Relaxed structures: Ti3PtC2

One point defect at a time was put into Ti3PtC2: Ti vacancy (3-fold site); Pt vacancy. The perfect cell has 48 atoms. Its lattice was held, and the atoms relaxed.

Ti3PtC2 (P63/mmc), relaxed in r2SCAN:
{"group": "P6_3/mmc", "cell": {"a": 3.037, "c": 18.231}, "sites": [["C", "4f", "1/3", "2/3", 0.5712], ["Pt", "2b", 0, 0, 0.25], ["Ti", "2a", 0, 0, 0], ["Ti", "4f", "1/3", "2/3", 0.1333]]}

Ti3PtC2 (P63/mmc), relaxed in PBEsol:
{"group": "P6_3/mmc", "cell": {"a": 3.01, "c": 18.153}, "sites": [["C", "4f", "1/3", "2/3", 0.5708], ["Pt", "2b", 0, 0, 0.25], ["Ti", "2a", 0, 0, 0], ["Ti", "4f", "1/3", "2/3", 0.1328]]}

Ti3PtC2 (P63/mmc), relaxed in r2SCAN+SOC:
{"group": "P6_3/mmc", "cell": {"a": 3.036, "c": 18.227}, "sites": [["C", "4f", "1/3", "2/3", 0.5711], ["Pt", "2b", 0, 0, 0.25], ["Ti", "2a", 0, 0, 0], ["Ti", "4f", "1/3", "2/3", 0.1332]]}

A neutral Ti vacancy (3-fold site) in Ti3PtC2 (P63/mmc), 48-atom cell, relaxed in r2SCAN:
{"group": "P3m1", "cell": {"a": 6.074, "c": 18.231}, "sites": [["C", "1a", 0, 0, 0.5707], ["C", "1a", 0, 0, 0.9311], ["C", "1c", "2/3", "1/3", 0.0735], ["C", "1c", "2/3", "1/3", 0.4272], ["C", "3d", 0.1666, 0.3333, 0.4276], ["C", "3d", 0.171, 0.3419, 0.0715], ["C", "3d", 0.5, 0, 0.9293], ["C", "3d", 0.5001, 0.0001, 0.5705], ["Pt", "1b", "1/3", "2/3", 0.2486], ["Pt", "1b", "1/3", "2/3", 0.7492], ["Pt", "3d", 0.3261, 0.163, 0.2523], ["Pt", "3d", 0.334, 0.167, 0.7505], ["Ti", "1a", 0, 0, 0.3679], ["Ti", "1b", "1/3", "2/3", 0.4992], ["Ti", "1b", "1/3", "2/3", 0.9988], ["Ti", "1c", "2/3", "1/3", 0.6324], ["Ti", "1c", "2/3", "1/3", 0.8686], ["Ti", "3d", 0.0001, 0.5001, 0.3656], ["Ti", "3d", 0.0089, 0.5045, 0.1313], ["Ti", "3d", 0.166, 0.332, 0.867], ["Ti", "3d", 0.1667, 0.3334, 0.6324], ["Ti", "3d", 0.3282, 0.1641, 0.0027], ["Ti", "3d", 0.3334, 0.1667, 0.4993]]}

A neutral Ti vacancy (3-fold site) in Ti3PtC2 (P63/mmc), 48-atom cell, relaxed in PBEsol:
{"group": "P3m1", "cell": {"a": 6.02, "c": 18.153}, "sites": [["C", "1a", 0, 0, 0.5702], ["C", "1a", 0, 0, 0.9312], ["C", "1c", "2/3", "1/3", 0.0727], ["C", "1c", "2/3", "1/3", 0.4276], ["C", "3d", 0.0001, 0.5, 0.9299], ["C", "3d", 0.1667, 0.3333, 0.428], ["C", "3d", 0.1697, 0.3395, 0.0716], ["C", "3d", 0.5, 0.0001, 0.57], ["Pt", "1b", "1/3", "2/3", 0.2491], ["Pt", "1b", "1/3", "2/3", 0.7493], ["Pt", "3d", 0.3254, 0.1627, 0.2515], ["Pt", "3d", 0.334, 0.167, 0.7504], ["Ti", "1a", 0, 0, 0.368], ["Ti", "1b", "1/3", "2/3", 0.499], ["Ti", "1b", "1/3", "2/3", 0.9992], ["Ti", "1c", "2/3", "1/3", 0.6319], ["Ti", "1c", "2/3", "1/3", 0.8689], ["Ti", "3d", 0.0072, 0.5036, 0.1314], ["Ti", "3d", 0.1661, 0.3322, 0.8675], ["Ti", "3d", 0.1667, 0.3334, 0.632], ["Ti", "3d", 0.3288, 0.1644, 0.0024], ["Ti", "3d", 0.3333, "1/6", 0.4992], ["Ti", "3d", 0.5001, 0.0002, 0.3659]]}

A neutral Ti vacancy (3-fold site) in Ti3PtC2 (P63/mmc), 48-atom cell, relaxed in r2SCAN+SOC:
{"group": "P3m1", "cell": {"a": 6.072, "c": 18.227}, "sites": [["C", "1a", 0, 0, 0.5706], ["C", "1a", 0, 0, 0.9312], ["C", "1c", "2/3", "1/3", 0.0736], ["C", "1c", "2/3", "1/3", 0.4271], ["C", "3d", 0.1667, 0.3333, 0.4276], ["C", "3d", 0.1709, 0.3419, 0.0715], ["C", "3d", 0.5, 0.0001, 0.9295], ["C", "3d", 0.5, 0.0001, 0.5703], ["Pt", "1b", "1/3", "2/3", 0.2485], ["Pt", "1b", "1/3", "2/3", 0.7494], ["Pt", "3d", 0.3249, 0.1624, 0.2522], ["Pt", "3d", 0.3341, 0.167, 0.7504], ["Ti", "1a", 0, 0, 0.3679], ["Ti", "1b", "1/3", "2/3", 0.4991], ["Ti", "1b", "1/3", "2/3", 0.9989], ["Ti", "1c", "2/3", "1/3", 0.6323], ["Ti", "1c", "2/3", "1/3", 0.8687], ["Ti", "3d", 0.0001, 0.5001, 0.3655], ["Ti", "3d", 0.0089, 0.5045, 0.1314], ["Ti", "3d", 0.1661, 0.3321, 0.8672], ["Ti", "3d", 0.1667, 0.3334, 0.6324], ["Ti", "3d", 0.3282, 0.1641, 0.0027], ["Ti", "3d", 0.3335, 0.1667, 0.4992]]}

A neutral Pt vacancy in Ti3PtC2 (P63/mmc), 48-atom cell, relaxed in r2SCAN:
{"group": "P-6m2", "cell": {"a": 6.074, "c": 18.231}, "sites": [["C", "2h", "1/3", "2/3", 0.1766], ["C", "2i", "2/3", "1/3", 0.3196], ["C", "6n", 0.1666, 0.3333, 0.3198], ["C", "6n", 0.3327, 0.1663, 0.1764], ["Pt", "1b", 0, 0, 0.5], ["Pt", "3j", 0.0049, 0.5025, 0], ["Pt", "3k", 0.5001, 0.0002, 0.5], ["Ti", "2g", 0, 0, 0.2479], ["Ti", "2h", "1/3", "2/3", 0.3822], ["Ti", "2i", "2/3", "1/3", 0.1149], ["Ti", "6n", 0.1687, 0.3374, 0.1153], ["Ti", "6n", 0.3333, 0.1667, 0.3819], ["Ti", "6n", 0.5003, 0.0005, 0.2487]]}

A neutral Pt vacancy in Ti3PtC2 (P63/mmc), 48-atom cell, relaxed in PBEsol:
{"group": "P-6m2", "cell": {"a": 6.02, "c": 18.153}, "sites": [["C", "2h", "1/3", "2/3", 0.1769], ["C", "2i", "2/3", "1/3", 0.3193], ["C", "6n", 0.1666, 0.3332, 0.3193], ["C", "6n", 0.3326, 0.1663, 0.1767], ["Pt", "1b", 0, 0, 0.5], ["Pt", "3j", 0.0043, 0.5021, 0], ["Pt", "3k", 0.5, 0.0001, 0.5], ["Ti", "2g", 0, 0, 0.248], ["Ti", "2h", "1/3", "2/3", 0.3817], ["Ti", "2i", "2/3", "1/3", 0.1152], ["Ti", "6n", 0.1684, 0.3368, 0.1154], ["Ti", "6n", 0.3334, 0.1667, 0.3813], ["Ti", "6n", 0.5002, 0.0004, 0.2485]]}

A neutral Pt vacancy in Ti3PtC2 (P63/mmc), 48-atom cell, relaxed in r2SCAN+SOC:
{"group": "P-6m2", "cell": {"a": 6.072, "c": 18.227}, "sites": [["C", "2g", 0, 0, 0.1765], ["C", "2h", "1/3", "2/3", 0.3195], ["C", "6n", 0.3334, 0.1667, 0.3196], ["C", "6n", 0.5003, 0.0007, 0.1763], ["Pt", "1f", "2/3", "1/3", 0.5], ["Pt", "3j", 0.1641, 0.3282, 0], ["Pt", "3k", 0.1668, 0.3336, 0.5], ["Ti", "2g", 0, 0, 0.382], ["Ti", "2h", "1/3", "2/3", 0.1146], ["Ti", "2i", "2/3", "1/3", 0.2478], ["Ti", "6n", 0.167, 0.3339, 0.2485], ["Ti", "6n", 0.3289, 0.1644, 0.1151], ["Ti", "6n", 0.5, 0, 0.3817]]}
